Relaxed structures: P6422 TaSi2(10-10) on Fm-3m CaO(100)

3 cells of TaSi2(10-10) on 8 of CaO(100), with [1-210] along [001]; the film is strained by +0.5% and −2.5% in the plane and +0.7% along its normal. The learned potential PET-MAD placed the film on the substrate, for up to three pairs of terminations. DFT then relaxed up to 6 Å on each side of the interface, with the rest of the substrate held and the rest of the film rigid, and the same atoms of each slab alone.

The interface (64 Ca, 64 O, 54 Si and 27 Ta atoms), relaxed in r2SCAN+rVV10:
209
Lattice="3.3892 3.3892 0 -13.5567 13.5567 0 0 0 44.8" pbc="T T F"
Ca -1.694 5.081 7.128
Ca 1.696 5.081 7.128
Ca -5.083 8.47 7.128
Ca -1.694 8.47 7.128
Ca -8.472 11.859 7.128
Ca -5.083 11.859 7.128
Ca -11.861 15.248 7.128
Ca -8.472 15.248 7.128
O -0.001 3.386 7.159
O 3.389 3.386 7.159
O -3.39 6.775 7.159
O -0.001 6.775 7.159
O -6.779 10.165 7.159
O -3.39 10.165 7.159
O -10.168 13.554 7.159
O -6.779 13.554 7.159
Ca 0.001 -0.001 9.494
O 1.694 1.694 9.504
Ca -3.388 3.388 9.494
Ca 0.001 3.388 9.494
O -1.695 5.084 9.504
O 1.694 5.084 9.504
Ca -6.778 6.777 9.494
Ca -3.389 6.777 9.494
O -5.085 8.473 9.504
O -1.695 8.473 9.504
Ca -10.167 10.167 9.494
Ca -6.778 10.166 9.494
O -8.474 11.862 9.504
O -5.085 11.862 9.504
Ca -10.167 13.556 9.494
O -8.474 15.251 9.504
O 0 0 11.886
Ca -1.695 1.695 11.886
Ca 1.695 1.695 11.886
O -3.389 3.389 11.886
O 0 3.389 11.886
Ca -5.084 5.084 11.886
Ca -1.695 5.084 11.886
O -6.778 6.778 11.886
O -3.389 6.778 11.886
Ca -8.473 8.473 11.886
Ca -5.084 8.473 11.886
O -10.167 10.167 11.886
O -6.778 10.168 11.886
Ca -11.862 11.862 11.886
Ca -8.473 11.862 11.886
O -10.167 13.557 11.886
Ca 0 0 14.282
O -1.695 1.695 14.282
O 1.695 1.695 14.282
Ca -3.389 3.389 14.282
Ca 0 3.389 14.282
O -5.084 5.084 14.282
O -1.695 5.084 14.282
Ca -6.778 6.778 14.282
Ca -3.389 6.778 14.282
O -8.473 8.473 14.282
O -5.084 8.473 14.282
Ca -10.167 10.167 14.282
Ca -6.778 10.168 14.282
O -11.862 11.862 14.282
O -8.473 11.862 14.282
Ca -10.167 13.557 14.282
O 0 0 16.679
Ca -1.695 1.695 16.679
Ca 1.695 1.695 16.679
O -3.389 3.389 16.679
O 0 3.389 16.679
Ca -5.084 5.084 16.679
Ca -1.695 5.084 16.679
O -6.778 6.778 16.679
O -3.389 6.778 16.679
Ca -8.473 8.473 16.679
Ca -5.084 8.473 16.679
O -10.167 10.167 16.679
O -6.778 10.168 16.679
Ca -11.862 11.862 16.679
Ca -8.473 11.862 16.679
O -10.167 13.557 16.679
Ca 0 0 19.075
O -1.695 1.695 19.075
O 1.695 1.695 19.075
Ca -3.389 3.389 19.075
Ca 0 3.389 19.075
O -5.084 5.084 19.075
O -1.695 5.084 19.075
Ca -6.778 6.778 19.075
Ca -3.389 6.778 19.075
O -8.473 8.473 19.075
O -5.084 8.473 19.075
Ca -10.167 10.167 19.075
Ca -6.778 10.168 19.075
O -11.862 11.862 19.075
O -8.473 11.862 19.075
Ca -10.167 13.557 19.075
Ca -1.699 1.74 21.422
Ca 1.706 1.728 21.424
O -3.389 3.389 21.381
O 0.054 3.383 21.386
Ca -1.695 5.084 21.363
O -3.443 6.785 21.386
Ca -5.095 8.439 21.424
Ca -1.69 8.427 21.422
O 0.015 0.033 21.527
O -3.404 10.134 21.526
Ca -8.473 11.862 21.519
O -6.781 10.138 21.571
O -10.167 10.168 21.598
Ca -5.075 11.826 21.567
Ca -11.87 11.898 21.567
O -10.165 13.586 21.571
O -1.657 1.807 23.65
O -1.694 5.084 23.6
O -1.732 8.361 23.65
Ca -0.128 3.605 23.66
Ca -3.261 6.563 23.66
O -5.046 11.744 23.807
O -11.899 11.98 23.807
Ca -0.067 0.188 24.01
Ca -3.389 3.389 24.015
Ca -3.322 9.98 24.01
Ca -10.167 10.168 23.992
Ca -6.678 10.022 24.155
Ca -10.267 13.702 24.155
O -8.473 11.862 24.281
O 1.516 2.114 24.363
O -4.904 8.054 24.363
Ta 0.903 2.586 26.271
Ta -4.292 7.582 26.271
Ta -8.472 11.862 26.318
Si -0.108 4.917 26.787
Si -3.281 5.251 26.787
Si -7.753 9.59 26.971
Si -4.644 9.88 26.981
Si -12.301 13.845 26.981
Si -9.192 14.133 26.972
Si -10.167 10.167 27.34
Si -1.045 1.114 27.362
Si -2.343 9.053 27.362
Ta -1.841 3.441 28.197
Ta -1.547 6.726 28.197
Ta -6.261 8.041 28.306
Ta -10.684 15.684 28.307
Ta -6.141 11.283 28.358
Ta -10.805 12.441 28.358
Si 0.523 2.805 29.051
Si -3.911 7.362 29.051
Si -8.473 11.862 29.129
Si -3.251 5.055 29.608
Si -0.137 5.112 29.608
Si -7.783 9.569 29.707
Si -4.634 9.672 29.702
Si -12.311 14.052 29.701
Si -9.162 14.154 29.708
Ta 2.241 4.508 30.361
Ta -5.628 5.66 30.362
Ta -10.167 10.168 30.422
Si -1.766 3.537 30.961
Si -1.622 6.63 30.962
Si -6.245 8.065 31.011
Si -6.154 11.156 31.03
Si -10.791 12.567 31.03
Si -10.7 15.659 31.011
Si 0.545 2.82 31.668
Si -3.933 7.348 31.668
Si -8.472 11.863 31.698
Ta -3.295 4.989 32.44
Ta -0.095 5.178 32.443
Ta -7.814 9.508 32.44
Ta -4.613 9.697 32.443
Ta -12.333 14.027 32.44
Ta -9.132 14.216 32.443
Si -1.129 1.132 33.208
Si -5.647 5.651 33.208
Si -10.166 10.17 33.208
Si -1.808 3.441 33.833
Si -1.577 6.731 33.835
Si -6.327 7.96 33.833
Si -6.096 11.25 33.835
Si -10.846 12.478 33.833
Si -10.615 15.769 33.835
Ta 0.565 2.825 34.489
Ta -3.954 7.344 34.489
Ta -8.473 11.863 34.489
Si -3.346 4.928 35.114
Si -0.031 5.244 35.114
Si -7.865 9.447 35.114
Si -4.55 9.763 35.114
Si -12.384 13.966 35.114
Si -9.069 14.282 35.114
Si -1.126 1.128 35.95
Si -5.645 5.646 35.95
Si -10.164 10.165 35.95
Ta -1.747 3.544 36.541
Ta -1.628 6.622 36.544
Ta -6.266 8.062 36.541
Ta -6.146 11.141 36.544
Ta -10.785 12.581 36.541
Ta -10.665 15.66 36.544
Si 0.571 2.821 37.313
Si -3.948 7.34 37.313
Si -8.467 11.859 37.313
Si -3.581 5.008 37.74
Si 0.215 5.153 37.739
Si -8.1 9.526 37.74
Si -4.303 9.672 37.739
Si -12.619 14.045 37.74
Si -8.822 14.191 37.739

The strained slab of P6422 TaSi2(10-10) alone (54 Si and 27 Ta atoms), relaxed in r2SCAN+rVV10:
81
Lattice="3.3892 3.3892 0 -13.5567 13.5567 0 0 0 25.6" pbc="T T F"
Ta 0.564 2.821 7.142
Ta -3.955 7.34 7.142
Ta -8.473 11.858 7.142
Si -3.126 5.037 7.434
Si -0.255 5.126 7.439
Si -7.645 9.556 7.434
Si -4.775 9.645 7.439
Si -12.163 14.075 7.434
Si -9.294 14.164 7.439
Si 2.259 4.515 8.129
Si -2.26 9.034 8.129
Si -6.779 13.553 8.129
Ta -1.793 3.462 8.945
Ta -1.595 6.7 8.947
Ta -6.312 7.981 8.945
Ta -6.114 11.219 8.947
Ta -10.831 12.499 8.945
Ta -10.633 15.738 8.947
Si 0.565 2.822 9.764
Si -3.954 7.34 9.764
Si -8.473 11.859 9.764
Si -3.259 5.04 10.316
Si -0.129 5.121 10.317
Si -7.778 9.559 10.316
Si -4.648 9.64 10.317
Si -12.297 14.078 10.316
Si -9.167 14.159 10.317
Ta 2.26 4.516 11.034
Ta -2.259 9.035 11.033
Ta -6.777 13.554 11.034
Si -1.749 3.538 11.65
Si -6.268 8.056 11.65
Si -10.787 12.575 11.65
Si -1.638 6.625 11.65
Si -6.157 11.143 11.65
Si -10.676 15.662 11.65
Si 0.566 2.822 12.35
Si -3.953 7.341 12.35
Si -8.472 11.86 12.35
Ta -3.294 4.986 13.092
Ta -0.094 5.176 13.096
Ta -7.813 9.505 13.092
Ta -4.613 9.694 13.096
Ta -12.332 14.024 13.092
Ta -9.132 14.213 13.096
Si -1.128 1.129 13.861
Si -5.647 5.648 13.861
Si -10.166 10.167 13.861
Si -1.808 3.438 14.486
Si -1.577 6.729 14.488
Si -6.327 7.957 14.486
Si -6.096 11.248 14.488
Si -10.846 12.476 14.486
Si -10.615 15.767 14.488
Ta 0.566 2.822 15.142
Ta -3.953 7.341 15.142
Ta -8.472 11.86 15.142
Si -3.346 4.926 15.767
Si -0.031 5.241 15.766
Si -7.865 9.445 15.767
Si -4.55 9.76 15.766
Si -12.384 13.964 15.767
Si -9.069 14.279 15.766
Si 2.263 4.514 16.603
Si -2.256 9.033 16.603
Si -6.774 13.552 16.603
Ta -1.747 3.541 17.193
Ta -1.627 6.619 17.196
Ta -6.266 8.06 17.193
Ta -6.146 11.138 17.196
Ta -10.784 12.579 17.193
Ta -10.665 15.657 17.196
Si 0.572 2.818 17.966
Si -3.947 7.337 17.966
Si -8.466 11.856 17.966
Si -3.581 5.005 18.393
Si 0.216 5.15 18.392
Si -8.1 9.524 18.393
Si -4.303 9.669 18.392
Si -12.618 14.043 18.393
Si -8.822 14.188 18.392

The interface (64 Ca, 64 O, 54 Si and 27 Ta atoms), relaxed in r2SCAN+rVV10:
209
Lattice="3.3892 3.3892 0 -13.5567 13.5567 0 0 0 44.8" pbc="T T F"
O -0.001 3.386 7.242
O 3.389 3.386 7.242
Ca -1.694 5.081 7.21
Ca 1.696 5.081 7.21
O -3.39 6.775 7.242
O -0.001 6.775 7.242
Ca -5.083 8.47 7.21
Ca -1.694 8.47 7.21
O -6.779 10.165 7.242
O -3.39 10.165 7.242
Ca -8.472 11.859 7.21
Ca -5.083 11.859 7.21
O -10.168 13.554 7.242
O -6.779 13.554 7.242
Ca -11.861 15.248 7.21
Ca -8.472 15.248 7.21
Ca 0.001 -0.001 9.576
O 1.694 1.694 9.586
Ca -3.388 3.388 9.576
Ca 0.001 3.388 9.576
O -1.695 5.084 9.586
O 1.694 5.084 9.586
Ca -6.778 6.777 9.576
Ca -3.389 6.777 9.576
O -5.085 8.473 9.586
O -1.695 8.473 9.586
Ca -10.167 10.167 9.576
Ca -6.778 10.166 9.576
O -8.474 11.862 9.586
O -5.085 11.862 9.586
Ca -10.167 13.556 9.576
O -8.474 15.251 9.586
O 0 0 11.968
Ca -1.695 1.695 11.968
Ca 1.695 1.695 11.968
O -3.389 3.389 11.968
O 0 3.389 11.968
Ca -5.084 5.084 11.968
Ca -1.695 5.084 11.968
O -6.778 6.778 11.968
O -3.389 6.778 11.968
Ca -8.473 8.473 11.968
Ca -5.084 8.473 11.968
O -10.167 10.167 11.968
O -6.778 10.168 11.968
Ca -11.862 11.862 11.968
Ca -8.473 11.862 11.968
O -10.167 13.557 11.968
Ca 0 0 14.365
O -1.695 1.695 14.365
O 1.695 1.695 14.365
Ca -3.389 3.389 14.365
Ca 0 3.389 14.365
O -5.084 5.084 14.365
O -1.695 5.084 14.365
Ca -6.778 6.778 14.365
Ca -3.389 6.778 14.365
O -8.473 8.473 14.365
O -5.084 8.473 14.365
Ca -10.167 10.167 14.365
Ca -6.778 10.168 14.365
O -11.862 11.862 14.365
O -8.473 11.862 14.365
Ca -10.167 13.557 14.365
O 0 0 16.761
Ca -1.695 1.695 16.761
Ca 1.695 1.695 16.761
O -3.389 3.389 16.761
O 0 3.389 16.761
Ca -5.084 5.084 16.761
Ca -1.695 5.084 16.761
O -6.778 6.778 16.761
O -3.389 6.778 16.761
Ca -8.473 8.473 16.761
Ca -5.084 8.473 16.761
O -10.167 10.167 16.761
O -6.778 10.168 16.761
Ca -11.862 11.862 16.761
Ca -8.473 11.862 16.761
O -10.167 13.557 16.761
Ca 0 0 19.158
O -1.695 1.695 19.158
O 1.695 1.695 19.158
Ca -3.389 3.389 19.158
Ca 0 3.389 19.158
O -5.084 5.084 19.158
O -1.695 5.084 19.158
Ca -6.778 6.778 19.158
Ca -3.389 6.778 19.158
O -8.473 8.473 19.158
O -5.084 8.473 19.158
Ca -10.167 10.167 19.158
Ca -6.778 10.168 19.158
O -11.862 11.862 19.158
O -8.473 11.862 19.158
Ca -10.167 13.557 19.158
O -3.384 3.388 21.418
Ca -1.697 5.094 21.438
O -3.395 6.78 21.418
Ca -1.692 8.463 21.438
Ca -1.719 1.741 21.503
O 0.053 3.361 21.513
Ca -5.059 8.427 21.503
O -3.442 10.196 21.513
Ca 1.657 1.747 21.616
Ca -5.047 11.809 21.615
O -6.822 10.197 21.659
Ca -8.445 11.846 21.746
O -13.514 13.526 21.659
Ca -8.502 15.267 21.745
O -10.168 10.179 21.878
O -10.168 13.544 21.878
O -1.739 5.131 23.63
O -1.65 8.426 23.63
O -1.768 1.816 23.709
O -5.011 8.352 23.708
Ca -3.44 3.464 23.775
Ca -3.338 6.705 23.775
Ca -0.191 3.662 23.997
Ca -3.199 9.896 23.995
Ca -0.249 0.306 24.1
Ca -6.53 9.86 24.1
O 1.536 1.877 24.278
Ca -10.015 10.074 24.336
O -4.927 11.678 24.279
Ca -10.322 13.648 24.336
O -8.234 11.703 24.411
O -8.716 15.409 24.411
Si 1.428 2.195 26.066
Si -4.82 11.359 26.067
Si -7.925 11.557 26.226
Si -9.025 15.554 26.226
Si 0.046 6.562 26.607
Si -3.44 6.989 26.606
Si -0.952 2.815 26.927
Si -5.831 7.349 26.928
Si -10.17 11.861 27.045
Ta -0.37 0.41 27.534
Ta -6.413 9.755 27.533
Ta -4.97 5.03 27.645
Ta -1.815 5.133 27.645
Ta -9.482 9.52 27.625
Ta -10.858 14.201 27.625
Si 0.64 4.536 28.321
Si -4.034 9.017 28.32
Si -8.476 13.555 28.387
Si 1.288 2.231 28.997
Si -7.774 11.268 29.034
Si -4.682 11.322 28.998
Si -9.177 15.842 29.035
Si -3.269 6.734 29.07
Si -0.126 6.818 29.072
Ta -1.094 2.835 29.711
Ta -5.69 7.329 29.711
Ta -10.17 11.86 29.729
Si 2.892 3.813 30.295
Si -1.731 5.209 30.333
Si -1.664 8.343 30.333
Si -6.287 9.74 30.295
Si -6.164 12.848 30.325
Si -10.788 14.261 30.325
Si 0.586 4.524 30.983
Si -3.981 9.03 30.983
Si -8.476 13.556 30.989
Ta 1.22 2.163 31.758
Ta -3.299 6.682 31.758
Ta -0.098 6.871 31.762
Ta -7.818 11.201 31.758
Ta -4.617 11.39 31.762
Ta -9.136 15.909 31.762
Si -1.132 2.825 32.521
Si -5.651 7.344 32.521
Si -10.17 11.862 32.521
Si -0.426 0.51 33.168
Si -4.945 5.029 33.168
Si -1.84 5.139 33.169
Si -9.464 9.548 33.168
Si -6.359 9.658 33.169
Si -10.878 14.177 33.169
Ta 0.561 4.517 33.791
Ta -3.958 9.036 33.791
Ta -8.477 13.555 33.791
Si 1.197 2.147 34.513
Si -3.46 3.502 34.516
Si -3.322 6.665 34.513
Si -7.979 8.02 34.516
Si -7.841 11.184 34.513
Si -12.498 12.539 34.516
Si -1.132 2.824 35.056
Si -5.651 7.342 35.056
Si -10.17 11.861 35.056
Ta -0.474 0.495 35.882
Ta -4.993 5.014 35.882
Ta -1.787 5.15 35.88
Ta -9.512 9.533 35.882
Ta -6.306 9.669 35.88
Ta -10.825 14.188 35.88
Si 0.564 4.523 36.726
Si -3.955 9.042 36.726
Si -8.474 13.561 36.726
Si 1.226 2.05 37.37
Si -3.479 3.593 37.371
Si -3.292 6.569 37.37
Si -7.997 8.111 37.371
Si -7.811 11.087 37.37
Si -12.516 12.63 37.371
Ta -1.127 2.82 37.658
Ta -5.646 7.339 37.658
Ta -10.165 11.858 37.658

The strained slab of P6422 TaSi2(10-10) alone (54 Si and 27 Ta atoms), relaxed in r2SCAN+rVV10:
81
Lattice="3.3892 3.3892 0 -13.5567 13.5567 0 0 0 25.6" pbc="T T F"
Si 1.168 2.451 7.122
Si -0.044 6.576 7.125
Si -3.351 6.97 7.122
Si -4.563 11.095 7.125
Si -7.87 11.489 7.122
Si -9.082 15.614 7.125
Si -1.133 2.82 7.646
Si -5.652 7.339 7.646
Si -10.171 11.858 7.646
Ta -0.404 0.483 8.358
Ta -4.923 5.002 8.358
Ta -1.863 5.156 8.357
Ta -9.442 9.521 8.358
Ta -6.382 9.675 8.357
Ta -10.901 14.194 8.357
Si 0.561 4.514 9.025
Si -3.958 9.033 9.025
Si -8.477 13.552 9.025
Si 1.261 2.234 9.762
Si -3.258 6.753 9.762
Si -0.139 6.794 9.763
Si -7.777 11.272 9.762
Si -4.658 11.313 9.763
Si -9.177 15.832 9.763
Ta -1.133 2.819 10.457
Ta -5.652 7.338 10.457
Ta -10.171 11.857 10.457
Si 2.872 3.814 11.062
Si -1.75 5.213 11.062
Si -1.647 8.333 11.062
Si -6.269 9.732 11.062
Si -6.166 12.852 11.062
Si -10.788 14.251 11.062
Si 0.561 4.514 11.729
Si -3.958 9.033 11.729
Si -8.477 13.552 11.729
Ta 1.219 2.159 12.503
Ta -3.3 6.678 12.503
Ta -0.099 6.867 12.507
Ta -7.819 11.197 12.503
Ta -4.618 11.386 12.507
Ta -9.137 15.905 12.507
Si -1.133 2.821 13.266
Si -5.652 7.34 13.266
Si -10.171 11.859 13.266
Si -0.427 0.507 13.913
Si -4.946 5.026 13.913
Si -1.841 5.135 13.914
Si -9.465 9.544 13.913
Si -6.36 9.654 13.914
Si -10.879 14.173 13.914
Ta 0.56 4.514 14.536
Ta -3.959 9.033 14.536
Ta -8.478 13.552 14.536
Si 1.196 2.143 15.258
Si -3.461 3.498 15.261
Si -3.323 6.662 15.258
Si -7.98 8.017 15.261
Si -7.842 11.181 15.258
Si -12.499 12.536 15.261
Si -1.133 2.82 15.8
Si -5.652 7.339 15.8
Si -10.171 11.858 15.8
Ta -0.475 0.491 16.626
Ta -4.994 5.01 16.626
Ta -1.788 5.146 16.625
Ta -9.512 9.529 16.626
Ta -6.307 9.665 16.625
Ta -10.825 14.184 16.625
Si 0.563 4.52 17.47
Si -3.956 9.039 17.47
Si -8.475 13.557 17.47
Si 1.226 2.046 18.114
Si -3.479 3.589 18.116
Si -3.293 6.565 18.114
Si -7.998 8.108 18.116
Si -7.812 11.084 18.114
Si -12.517 12.627 18.116
Ta -1.128 2.817 18.403
Ta -5.647 7.335 18.403
Ta -10.166 11.854 18.403
